Relaxed structures: I4/mcm Fe2B(101) on P63/mmc NiSb(10-10)

5 cells of Fe2B(101) on 4 of NiSb(10-10), with [10-1] along [1-21-3]; the film is strained by −1.9% and −2.9% in the plane and +2.7% along its normal. The learned potential PET-MAD placed the film on the substrate, for up to three pairs of terminations. DFT then relaxed up to 6 Å on each side of the interface, with the rest of the substrate held and the rest of the film rigid, and the same atoms of each slab alone.

The interface (35 B, 70 Fe, 32 Ni and 32 Sb atoms), relaxed in r2SCAN+rVV10:
169
Lattice="3.9148 5.1015 0 -11.7445 5.1015 0 0 0 38.4" pbc="T T F"
Sb 0.001 1.274 7.024
Sb -7.829 6.376 7.024
Sb -3.914 6.376 7.024
Sb 0.001 6.376 7.024
Ni -1.957 2.518 8.183
Ni -9.788 5.131 8.184
Ni -5.874 5.131 8.184
Ni -1.959 5.131 8.184
Ni 1.956 5.131 8.184
Ni -9.787 7.62 8.183
Ni -5.872 7.62 8.183
Ni -1.957 7.62 8.183
Sb -7.83 3.825 9.107
Sb -3.916 3.825 9.107
Sb -0.001 3.825 9.107
Sb -7.83 8.927 9.107
Sb -1.958 1.275 10.383
Sb -9.787 6.377 10.383
Sb -5.872 6.377 10.383
Sb -1.958 6.377 10.383
Ni -3.914 2.559 11.457
Ni 0.001 2.559 11.457
Ni -7.83 5.094 11.456
Ni -3.915 5.094 11.456
Ni -0.001 5.094 11.456
Ni -7.829 7.66 11.457
Ni -3.914 7.66 11.457
Ni -7.83 10.195 11.456
Sb -5.872 3.826 12.577
Sb -1.957 3.826 12.577
Sb 1.957 3.826 12.577
Sb -5.872 8.928 12.577
Sb 0 1.275 13.707
Sb -7.83 6.377 13.707
Sb -3.915 6.377 13.707
Sb 0 6.377 13.707
Ni -5.849 2.557 14.829
Ni -1.987 2.565 14.823
Ni -5.893 5.09 14.823
Ni -1.981 5.103 14.804
Ni -9.791 7.64 14.837
Ni -5.837 7.657 14.788
Ni -9.794 5.107 14.926
Ni 1.978 5.107 14.874
Sb -0.004 3.833 15.939
Sb -7.852 8.924 15.94
Sb -7.832 3.797 15.969
Sb -3.888 3.815 15.98
Sb -5.87 6.368 17.041
Sb -1.988 1.354 17.115
Sb -1.951 6.408 17.058
Sb -9.845 6.256 17.274
Ni -0.085 2.498 18.146
Ni -3.926 5.064 18.14
Ni 0.031 5.29 18.131
Ni -7.879 7.669 18.072
Ni -3.809 7.659 18.18
Ni -11.588 5.125 19.021
Sb 1.855 3.815 19.058
Ni -3.906 2.575 19.2
Sb -5.969 4.039 19.233
Sb -1.812 4.144 19.302
Ni -8.256 5.592 19.314
Sb -5.867 8.488 19.256
Fe -0.004 1.795 20.769
Fe -3.919 4.818 20.781
Fe 0.056 5.762 20.781
Fe -7.974 7.823 20.751
Fe -7.87 3.695 20.885
Fe -2.342 6.785 21.135
B -4.37 2.722 21.181
B 3.382 4.876 21.154
Fe -6.282 5.803 21.232
Fe -10.199 4.827 21.311
B -8.368 5.813 21.265
B -4.403 6.797 21.277
Fe -2.306 2.713 21.353
B -0.456 3.776 21.372
Fe 1.567 3.754 21.49
Fe -5.771 3.754 22.436
Fe -5.776 7.852 22.447
Fe -1.863 4.815 22.484
Fe 2.075 5.836 22.493
Fe -9.69 6.822 22.512
B -3.67 3.694 22.642
B 0.236 0.664 22.671
B -7.589 6.775 22.672
B -3.653 7.763 22.701
B 0.258 4.758 22.755
Fe -8.08 4.736 23.044
Fe -4.16 5.732 23.037
Fe -0.258 6.783 23.004
Fe -8.063 8.833 22.998
Fe -0.244 2.69 23.089
Fe -2.347 2.784 24.112
Fe 1.605 3.802 24.132
Fe -10.163 4.819 24.109
Fe -6.247 5.84 24.096
Fe -2.33 6.86 24.099
B -6.741 3.812 24.434
B 1.077 5.854 24.431
B -6.744 7.903 24.434
B 1.101 1.784 24.476
B -2.824 4.846 24.466
Fe -4.656 3.78 24.635
Fe -0.733 0.72 24.667
Fe -0.746 4.803 24.669
Fe -8.555 6.846 24.663
Fe -4.66 7.855 24.653
Fe -0.233 2.788 25.798
Fe -8.059 4.824 25.783
Fe -4.15 5.847 25.785
Fe -0.234 6.869 25.784
Fe -8.057 8.908 25.791
B -2.049 1.757 26.037
B 1.866 2.777 26.037
B -5.963 4.818 26.037
B -2.049 5.838 26.037
B -5.963 8.899 26.037
Fe -2.565 3.801 26.314
Fe 1.349 4.822 26.314
Fe -10.395 5.842 26.314
Fe -6.48 6.862 26.314
Fe -2.565 7.883 26.314
Fe -0.731 0.756 27.429
Fe -4.646 3.817 27.429
Fe -0.731 4.837 27.429
Fe -8.561 6.878 27.429
Fe -4.646 7.898 27.429
B -1.248 2.8 27.706
B 2.667 3.82 27.706
B -9.078 4.841 27.706
B -5.163 5.861 27.706
B -1.248 6.881 27.706
Fe -3.073 1.786 27.982
Fe 0.842 2.806 27.982
Fe -6.988 4.847 27.982
Fe -3.073 5.867 27.982
Fe -6.988 8.928 27.982
Fe -6.453 2.817 29.097
Fe -2.538 3.837 29.097
Fe 1.377 4.857 29.097
Fe -10.368 5.878 29.097
Fe -6.453 6.898 29.097
B -4.363 2.823 29.374
B -0.448 3.843 29.374
B 3.467 4.863 29.374
B -8.278 5.884 29.374
B -4.363 6.904 29.374
Fe -0.965 1.806 29.651
Fe -8.794 3.847 29.651
Fe -4.88 4.867 29.651
Fe -0.965 5.887 29.651
Fe -8.794 7.928 29.651
Fe -3.045 1.821 30.765
Fe 0.869 2.842 30.765
Fe -6.96 4.882 30.765
Fe -3.045 5.903 30.765
Fe -6.96 8.963 30.765
B 0.353 0.805 31.042
B -3.562 3.866 31.042
B 0.352 4.886 31.042
B -7.477 6.927 31.042
B -3.562 7.947 31.042
Fe -5.387 2.851 31.319
Fe -1.472 3.872 31.319
Fe 2.443 4.892 31.319
Fe -9.302 5.912 31.319
Fe -5.387 6.933 31.319

The strained slab of I4/mcm Fe2B(101) alone (35 B and 70 Fe atoms), relaxed in r2SCAN+rVV10:
105
Lattice="3.9148 5.1015 0 -11.7445 5.1015 0 0 0 24" pbc="T T F"
Fe -0.018 1.756 6.815
Fe -7.848 3.796 6.815
Fe -3.933 4.816 6.815
Fe -0.018 5.837 6.815
Fe -7.848 7.877 6.815
B -4.424 2.781 7.184
B -0.509 3.801 7.184
B 3.405 4.822 7.184
B -8.339 5.842 7.184
B -4.424 6.862 7.184
Fe -2.373 2.767 7.264
Fe 1.542 3.787 7.264
Fe -10.203 4.807 7.264
Fe -6.288 5.828 7.264
Fe -2.373 6.848 7.264
Fe -5.783 3.787 8.393
Fe -1.868 4.807 8.393
Fe 2.047 5.828 8.393
Fe -9.697 6.848 8.393
Fe -5.783 7.868 8.393
B 0.246 0.657 8.683
B -3.669 3.718 8.683
B 0.246 4.738 8.683
B -7.584 6.779 8.683
B -3.669 7.799 8.683
Fe -0.263 2.711 8.995
Fe -8.093 4.752 8.995
Fe -4.178 5.772 8.995
Fe -0.263 6.792 8.995
Fe -8.093 8.833 8.995
Fe -2.336 2.777 10.078
Fe 1.579 3.798 10.078
Fe -10.165 4.818 10.078
Fe -6.251 5.838 10.078
Fe -2.336 6.859 10.078
B 1.07 1.771 10.383
B -6.76 3.811 10.383
B -2.845 4.832 10.383
B 1.07 5.852 10.383
B -6.76 7.893 10.383
Fe -0.761 0.727 10.616
Fe -4.676 3.788 10.616
Fe -0.761 4.808 10.616
Fe -8.59 6.849 10.616
Fe -4.676 7.869 10.616
Fe -0.237 2.794 11.748
Fe -8.067 4.835 11.748
Fe -4.152 5.855 11.748
Fe -0.237 6.875 11.748
Fe -8.067 8.916 11.748
B -2.059 1.769 12
B 1.856 2.789 12
B -5.974 4.83 12
B -2.059 5.85 12
B -5.974 8.911 12
Fe -2.576 3.813 12.277
Fe 1.339 4.833 12.277
Fe -10.405 5.854 12.277
Fe -6.49 6.874 12.277
Fe -2.575 7.894 12.277
Fe -0.741 0.767 13.391
Fe -4.656 3.828 13.391
Fe -0.741 4.848 13.391
Fe -8.571 6.889 13.391
Fe -4.656 7.909 13.391
B -1.258 2.812 13.668
B 2.656 3.832 13.668
B -9.088 4.852 13.668
B -5.173 5.872 13.668
B -1.258 6.893 13.668
Fe -3.083 1.797 13.945
Fe 0.832 2.818 13.945
Fe -6.998 4.858 13.945
Fe -3.083 5.878 13.945
Fe -6.998 8.939 13.945
Fe -6.463 2.828 15.059
Fe -2.548 3.849 15.059
Fe 1.367 4.869 15.059
Fe -10.378 5.889 15.059
Fe -6.463 6.91 15.059
B -4.373 2.834 15.336
B -0.458 3.855 15.336
B 3.457 4.875 15.336
B -8.288 5.895 15.336
B -4.373 6.915 15.336
Fe -0.975 1.818 15.613
Fe -8.804 3.858 15.613
Fe -4.89 4.879 15.613
Fe -0.975 5.899 15.613
Fe -8.804 7.939 15.613
Fe -3.056 1.833 16.728
Fe 0.859 2.853 16.728
Fe -6.97 4.894 16.728
Fe -3.056 5.914 16.728
Fe -6.97 8.975 16.728
B 0.342 0.816 17.005
B -3.572 3.877 17.005
B 0.342 4.898 17.005
B -7.487 6.938 17.005
B -3.572 7.958 17.005
Fe -5.397 2.863 17.281
Fe -1.482 3.883 17.281
Fe 2.433 4.903 17.281
Fe -9.312 5.924 17.281
Fe -5.397 6.944 17.281
